Relaxed surfaces of ScFeGa5 (P4/mmm)

Miller indices refer to the conventional cell with roughly a = 4.1 Å, c = 6.6 Å. A slab's termination, or an adsorbate's site, needn't be the most stable one. Unless it was free, the lattice is the bulk crystal's, which may come from another functional.

A (001) slab (4 Fe, 20 Ga and 4 Sc atoms), relaxed in r2SCAN with the first 10 atoms held:
28
Lattice="5.8422 0 0 0 5.8422 0 0 0 26.1798" pbc="T T F"
Sc 0 0 12.087
Ga 2.921 0 12.087
Ga 0 2.921 12.087
Sc 2.921 2.921 12.087
Ga 1.461 1.461 14.093
Ga 4.382 1.461 14.093
Ga 1.461 4.382 14.093
Ga 4.382 4.382 14.093
Fe 0 0 15.408
Fe 2.921 2.921 15.408
Ga 1.461 1.461 7.415
Ga 4.382 1.461 7.415
Ga 1.461 4.382 7.415
Ga 4.382 4.382 7.415
Fe 0 0 8.708
Fe 2.921 2.921 8.708
Ga 1.461 1.461 10.06
Ga 4.382 1.461 10.06
Ga 1.461 4.382 10.06
Ga 4.382 4.382 10.06
Ga 1.461 1.461 16.746
Ga 4.382 1.461 16.746
Ga 1.461 4.382 16.746
Ga 4.382 4.382 16.746
Sc 0 0 18.652
Ga 2.921 0 18.685
Ga 0 2.921 18.685
Sc 2.921 2.921 18.652

A (112) slab (10 Fe, 50 Ga and 10 Sc atoms), relaxed in r2SCAN:
70
Lattice="5.8422 0 0 0 17.6932 0 0 0 24.1306" pbc="T T F"
Ga 1.524 4.558 7.298
Ga 4.319 4.558 7.298
Ga 1.524 13.405 7.298
Ga 4.319 13.405 7.298
Ga 0 6.95 7.482
Ga 0 15.797 7.482
Ga 1.368 0.623 7.716
Ga 4.474 0.623 7.716
Fe 0 2.712 7.71
Ga 1.368 9.469 7.716
Ga 4.474 9.469 7.716
Fe 0 11.559 7.71
Sc 2.921 7.016 7.797
Sc 2.921 15.862 7.797
Ga 1.494 2.571 9.607
Ga 4.348 2.571 9.607
Ga 1.494 11.418 9.607
Ga 4.348 11.418 9.607
Fe 2.921 0.55 9.73
Fe 2.921 9.397 9.73
Ga 2.921 5.023 9.875
Ga 2.921 13.869 9.875
Sc 0 4.996 9.966
Ga 1.381 7.481 10.043
Ga 4.461 7.481 10.043
Sc 0 13.843 9.966
Ga 1.381 16.328 10.043
Ga 4.461 16.328 10.043
Ga 1.488 0.581 11.782
Ga 4.355 0.581 11.782
Ga 1.488 9.428 11.782
Ga 4.355 9.428 11.782
Ga 0 3.059 12.065
Sc 2.921 3.059 12.065
Fe 0 7.483 12.065
Ga 0 11.906 12.065
Sc 2.921 11.906 12.065
Fe 0 16.329 12.065
Ga 1.488 5.537 12.349
Ga 4.355 5.537 12.349
Ga 1.488 14.384 12.349
Ga 4.355 14.384 12.349
Ga 1.381 7.484 14.088
Ga 4.461 7.484 14.088
Ga 1.381 16.331 14.088
Ga 4.461 16.331 14.088
Sc 0 1.123 14.165
Sc 0 9.969 14.165
Ga 2.921 1.096 14.256
Ga 2.921 9.943 14.256
Fe 2.921 5.568 14.401
Fe 2.921 14.415 14.401
Ga 1.494 3.548 14.523
Ga 4.348 3.548 14.523
Ga 1.494 12.394 14.523
Ga 4.348 12.394 14.523
Sc 2.921 7.95 16.333
Sc 2.921 16.796 16.333
Fe 0 3.407 16.42
Ga 1.368 5.496 16.415
Ga 4.474 5.496 16.415
Fe 0 12.253 16.42
Ga 1.368 14.343 16.415
Ga 4.474 14.343 16.415
Ga 0 8.015 16.649
Ga 0 16.862 16.649
Ga 1.524 1.56 16.833
Ga 4.319 1.56 16.833
Ga 1.524 10.407 16.833
Ga 4.319 10.407 16.833

A (113) slab (12 Fe, 60 Ga and 12 Sc atoms), relaxed in r2SCAN:
84
Lattice="5.8422 0 0 0 21.9934 0 0 0 25.4879" pbc="T T F"
Ga 2.921 0.277 7.448
Sc 0 0.141 7.643
Ga 1.516 2.49 8.097
Ga 4.326 2.49 8.097
Ga 1.318 13.497 8.198
Ga 4.524 13.497 8.198
Fe 0 15.553 8.333
Ga 1.534 17.448 8.324
Ga 4.308 17.448 8.324
Fe 2.921 4.514 8.436
Ga 1.437 6.421 8.47
Ga 4.405 6.421 8.47
Ga 0 19.624 8.994
Ga 2.921 8.748 9.129
Sc 2.921 19.787 9.176
Sc 0 8.682 9.4
Ga 1.434 11.097 9.608
Ga 4.408 11.097 9.608
Ga 1.515 0.133 9.94
Ga 4.327 0.133 9.94
Fe 2.921 13.065 9.905
Fe 0 2.078 10.096
Ga 1.499 15.102 10.23
Ga 4.343 15.102 10.23
Ga 1.453 4.054 10.306
Ga 4.389 4.054 10.306
Ga 2.921 17.426 10.931
Sc 0 17.385 11.004
Ga 0 6.349 11.072
Sc 2.921 6.336 11.224
Ga 1.428 19.767 11.629
Ga 4.414 19.767 11.629
Ga 1.532 8.716 11.725
Ga 4.31 8.716 11.725
Fe 0 10.644 11.725
Ga 1.481 12.614 11.838
Ga 4.361 12.614 11.838
Fe 2.921 21.696 11.921
Ga 1.446 1.664 12.053
Ga 4.396 1.664 12.053
Ga 0 15.017 12.643
Sc 2.921 15.004 12.696
Sc 0 4.019 12.792
Ga 2.921 4.006 12.845
Ga 1.475 17.359 13.435
Ga 4.367 17.359 13.435
Ga 1.44 6.409 13.65
Ga 4.403 6.409 13.65
Fe 0 19.32 13.566
Fe 2.921 8.378 13.763
Ga 1.389 10.307 13.763
Ga 4.453 10.307 13.763
Ga 1.493 21.249 13.859
Ga 4.349 21.249 13.859
Sc 0 12.686 14.264
Ga 2.921 12.674 14.417
Sc 2.921 1.638 14.484
Ga 0 1.597 14.557
Ga 1.468 14.969 15.182
Ga 4.374 14.969 15.182
Ga 1.422 3.921 15.258
Ga 4.42 3.921 15.258
Fe 2.921 16.945 15.392
Ga 1.406 18.89 15.548
Ga 4.436 18.89 15.548
Fe 0 5.958 15.583
Ga 1.487 7.925 15.881
Ga 4.355 7.925 15.881
Sc 2.921 10.341 16.088
Sc 0 21.229 16.312
Ga 0 10.275 16.359
Ga 2.921 21.392 16.494
Ga 1.484 12.602 17.018
Ga 4.358 12.602 17.018
Fe 0 14.509 17.052
Ga 1.387 1.575 17.164
Ga 4.455 1.575 17.164
Fe 2.921 3.469 17.155
Ga 1.603 5.526 17.29
Ga 4.239 5.526 17.29
Ga 1.405 16.533 17.391
Ga 4.437 16.533 17.391
Sc 2.921 18.882 17.845
Ga 0 18.746 18.039

A (100) slab (6 Fe, 30 Ga and 6 Sc atoms), relaxed in r2SCAN with the first 14 atoms held:
42
Lattice="7.8228 0 0 -3.4597 7.0162 0 0 0 25.2277" pbc="T T F"
Sc 0 0 11.581
Ga 2.795 0.695 11.581
Fe 5.002 1.754 11.581
Ga -0.613 2.814 11.581
Sc 2.182 3.508 11.581
Ga 4.976 4.203 11.581
Fe -0.639 5.262 11.581
Ga 1.568 6.322 11.581
Ga 6.119 1.06 13.647
Ga 1.091 1.754 13.647
Ga 3.885 2.449 13.647
Ga 0.478 4.568 13.647
Ga 3.272 5.262 13.647
Ga -1.756 5.957 13.647
Ga 2.757 0.718 7.384
Fe 5.002 1.754 7.402
Ga -0.576 2.79 7.384
Ga 4.939 4.226 7.384
Fe -0.639 5.262 7.402
Ga 1.606 6.298 7.384
Sc 0 0 7.524
Sc 2.182 3.508 7.524
Ga 6.115 1.062 9.505
Ga 1.091 1.754 9.495
Ga 3.889 2.446 9.505
Ga 0.474 4.57 9.505
Ga 3.272 5.262 9.495
Ga -1.752 5.954 9.505
Sc 0 0 15.611
Sc 2.182 3.508 15.611
Ga 2.77 0.71 15.817
Fe 5.002 1.754 15.758
Ga -0.589 2.799 15.817
Ga 4.952 4.218 15.817
Fe -0.639 5.262 15.758
Ga 1.593 6.307 15.817
Ga 6.171 1.027 17.884
Ga 1.091 1.754 17.939
Ga 3.833 2.481 17.884
Ga 0.53 4.535 17.884
Ga 3.272 5.262 17.939
Ga -1.808 5.989 17.884
